Relaxed surfaces of Bi4Se3S3 (Pmc21)

Miller indices refer to the conventional cell with roughly a = 4.1 Å, b = 11.4 Å, c = 11.9 Å. A slab's termination, or an adsorbate's site, needn't be the most stable one. Unless it was free, the lattice is the bulk crystal's, which may come from another functional.

A (010) slab (8 Bi, 6 S and 6 Se atoms), relaxed in RPBE with the first 10 atoms held:
20
Lattice="4.0621 0 0 0 11.5722 0 0 0 24.7452" pbc="T T F"
Bi 0 7.862 10.002
S 0 1.627 10.182
Se 0 5.326 11.074
Bi 2.031 0.375 11.487
S 2.031 8.475 11.762
S 2.031 2.689 12.984
Bi 2.031 6.161 13.258
Se 0 11.112 13.671
S 0 7.413 14.563
Bi 0 2.076 14.743
Se 0 3.488 6.91
Bi 0 0.519 7.824
Se 2.031 6.914 7.949
S 2.031 10.532 8.575
Bi 2.031 4.349 8.702
Bi 2.031 10.135 16.043
S 2.031 4.746 16.17
Se 2.031 1.128 16.796
Bi 0 6.305 16.921
Se 0 9.274 17.836

A (010) slab (8 Bi, 6 S and 6 Se atoms), relaxed in RPBE with the first 13 atoms held:
20
Lattice="4.0621 0 0 0 11.5722 0 0 0 24.7452" pbc="T T F"
Se 0 3.488 5.66
Bi 0 0.519 6.574
Se 2.031 6.914 6.699
S 2.031 10.532 7.325
Bi 2.031 4.349 7.452
Bi 0 7.862 8.752
S 0 1.627 8.932
Se 0 5.326 9.824
Bi 2.031 0.375 10.237
S 2.031 8.475 10.512
S 2.031 2.689 11.734
Bi 2.031 6.161 12.008
Se 0 11.112 12.421
S 0 7.519 13.394
Bi 0 1.992 13.614
Bi 2.031 10.075 14.823
S 2.031 4.756 14.904
Se 2.031 1.07 15.616
Bi 0 6.304 15.687
Se 0 9.273 16.637

A (010) slab with H added as an adsorbate (16 Bi, 1 H, 12 S and 12 Se atoms, net moment 0.5 μB), relaxed in RPBE with the first 26 atoms held:
41
Lattice="8.1242 0 0 0 11.5722 0 0 0 24.7452" pbc="T T F"
Se 0 3.488 5.66
Se 4.062 3.488 5.66
Bi 0 0.519 6.574
Bi 4.062 0.519 6.574
Se 2.031 6.914 6.699
Se 6.093 6.914 6.699
S 2.031 10.532 7.325
S 6.093 10.532 7.325
Bi 2.031 4.349 7.452
Bi 6.093 4.349 7.452
Bi 0 7.862 8.752
Bi 4.062 7.862 8.752
S 0 1.627 8.932
S 4.062 1.627 8.932
Se 0 5.326 9.824
Se 4.062 5.326 9.824
Bi 2.031 0.375 10.237
Bi 6.093 0.375 10.237
S 2.031 8.475 10.512
S 6.093 8.475 10.512
S 2.031 2.689 11.734
S 6.093 2.689 11.734
Bi 2.031 6.161 12.008
Bi 6.093 6.161 12.008
Se 0 11.112 12.421
Se 4.062 11.112 12.421
S 0.016 7.346 13.544
S 4.048 7.347 13.539
Bi 0.031 2.012 13.609
Bi 4.034 2.011 13.607
Bi 2.026 10.005 14.751
Bi 6.093 10.174 14.77
S 2.005 4.349 15.094
Se 2.032 0.975 15.564
Se 6.091 1.135 15.626
Bi 3.783 6.642 16.048
Bi 0.252 6.643 16.057
H 2.012 3.821 16.342
S 6.079 5.533 16.483
Se 4.097 9.428 16.665
Se 8.083 9.44 16.667

A (010) slab with H added as an adsorbate (16 Bi, 1 H, 12 S and 12 Se atoms), relaxed in RPBE with the first 26 atoms held:
41
Lattice="8.1242 0 0 0 11.5722 0 0 0 24.7452" pbc="T T F"
Se 0 3.488 5.66
Se 4.062 3.488 5.66
Bi 0 0.519 6.574
Bi 4.062 0.519 6.574
Se 2.031 6.914 6.699
Se 6.093 6.914 6.699
S 2.031 10.532 7.325
S 6.093 10.532 7.325
Bi 2.031 4.349 7.452
Bi 6.093 4.349 7.452
Bi 0 7.862 8.752
Bi 4.062 7.862 8.752
S 0 1.627 8.932
S 4.062 1.627 8.932
Se 0 5.326 9.824
Se 4.062 5.326 9.824
Bi 2.031 0.375 10.237
Bi 6.093 0.375 10.237
S 2.031 8.475 10.512
S 6.093 8.475 10.512
S 2.031 2.689 11.734
S 6.093 2.689 11.734
Bi 2.031 6.161 12.008
Bi 6.093 6.161 12.008
Se 0 11.112 12.421
Se 4.062 11.112 12.421
Bi 4.094 2.043 13.501
Bi 8.042 2.061 13.476
S 0.008 7.457 13.465
S 4.046 7.459 13.471
Bi 6.125 10.042 14.813
S 6.089 4.669 15.014
Bi 2.078 9.964 14.951
S 2.025 4.658 15.059
Se 6.114 1.052 15.591
Bi 4.06 6.209 15.759
Bi 8.122 6.222 15.758
Se 2.046 0.971 15.985
H 3.532 0.94 16.191
Se 0.003 9.278 16.684
Se 4.123 9.268 16.697

A (010) slab with H added as an adsorbate (16 Bi, 1 H, 12 S and 12 Se atoms), relaxed in RPBE with the first 26 atoms held:
41
Lattice="8.1242 0 0 0 11.5722 0 0 0 24.7452" pbc="T T F"
Se 0 3.488 5.66
Se 4.062 3.488 5.66
Bi 0 0.519 6.574
Bi 4.062 0.519 6.574
Se 2.031 6.914 6.699
Se 6.093 6.914 6.699
S 2.031 10.532 7.325
S 6.093 10.532 7.325
Bi 2.031 4.349 7.452
Bi 6.093 4.349 7.452
Bi 0 7.862 8.752
Bi 4.062 7.862 8.752
S 0 1.627 8.932
S 4.062 1.627 8.932
Se 0 5.326 9.824
Se 4.062 5.326 9.824
Bi 2.031 0.375 10.237
Bi 6.093 0.375 10.237
S 2.031 8.475 10.512
S 6.093 8.475 10.512
S 2.031 2.689 11.734
S 6.093 2.689 11.734
Bi 2.031 6.161 12.008
Bi 6.093 6.161 12.008
Se 0 11.112 12.421
Se 4.062 11.112 12.421
Bi 8.073 2.036 13.521
Bi 4.135 2.062 13.457
S 0.015 7.437 13.478
S 4.057 7.451 13.476
Bi 6.057 10.032 14.808
Bi 1.994 9.972 14.98
S 2.059 4.641 15.098
S 6.097 4.651 15.066
Se 6.085 1.045 15.581
Bi 0.01 6.2 15.774
Bi 4.072 6.217 15.772
Se 1.846 0.951 16.059
H 3.338 1.071 16.088
Se 8.052 9.249 16.695
Se 4.065 9.301 16.704

A (010) slab with H added as an adsorbate (16 Bi, 1 H, 12 S and 12 Se atoms), relaxed in RPBE with the first 26 atoms held:
41
Lattice="8.1242 0 0 0 11.5722 0 0 0 24.7452" pbc="T T F"
Se 0 3.488 5.66
Se 4.062 3.488 5.66
Bi 0 0.519 6.574
Bi 4.062 0.519 6.574
Se 2.031 6.914 6.699
Se 6.093 6.914 6.699
S 2.031 10.532 7.325
S 6.093 10.532 7.325
Bi 2.031 4.349 7.452
Bi 6.093 4.349 7.452
Bi 0 7.862 8.752
Bi 4.062 7.862 8.752
S 0 1.627 8.932
S 4.062 1.627 8.932
Se 0 5.326 9.824
Se 4.062 5.326 9.824
Bi 2.031 0.375 10.237
Bi 6.093 0.375 10.237
S 2.031 8.475 10.512
S 6.093 8.475 10.512
S 2.031 2.689 11.734
S 6.093 2.689 11.734
Bi 2.031 6.161 12.008
Bi 6.093 6.161 12.008
Se 0 11.112 12.421
Se 4.062 11.112 12.421
H 0.001 8.438 12.409
S 0 7.483 13.377
Bi 4.063 2.034 13.547
S 4.063 7.397 13.543
Bi 0 2 13.626
Bi 2.064 10.105 14.78
Bi 6.059 10.104 14.783
Se 2.013 1.068 15.616
Se 6.111 1.068 15.616
S 1.783 5.195 15.619
S 6.352 5.191 15.614
Bi 4.067 6.592 16.039
Se 8.123 9.169 16.666
Se 4.06 9.503 16.702
Bi 0.001 6.331 17.044

A (010) slab (16 Bi, 12 S and 12 Se atoms), relaxed in RPBE with the first 26 atoms held:
40
Lattice="8.1242 0 0 0 11.5722 0 0 0 24.7452" pbc="T T F"
Se 0 3.488 5.66
Se 4.062 3.488 5.66
Bi 0 0.519 6.574
Bi 4.062 0.519 6.574
Se 2.031 6.914 6.699
Se 6.093 6.914 6.699
S 2.031 10.532 7.325
S 6.093 10.532 7.325
Bi 2.031 4.349 7.452
Bi 6.093 4.349 7.452
Bi 0 7.862 8.752
Bi 4.062 7.862 8.752
S 0 1.627 8.932
S 4.062 1.627 8.932
Se 0 5.326 9.824
Se 4.062 5.326 9.824
Bi 2.031 0.375 10.237
Bi 6.093 0.375 10.237
S 2.031 8.475 10.512
S 6.093 8.475 10.512
S 2.031 2.689 11.734
S 6.093 2.689 11.734
Bi 2.031 6.161 12.008
Bi 6.093 6.161 12.008
Se 0 11.112 12.421
Se 4.062 11.112 12.421
S 0.001 7.515 13.394
S 4.062 7.515 13.394
Bi 0.001 1.991 13.615
Bi 4.062 1.991 13.616
Bi 2.027 10.07 14.821
Bi 6.089 10.07 14.82
S 2.032 4.75 14.912
S 6.094 4.759 14.932
Se 2.031 1.066 15.611
Se 6.093 1.066 15.612
Bi 0.005 6.306 15.692
Bi 4.059 6.305 15.691
Se 4.059 9.274 16.637
Se 8.12 9.276 16.638
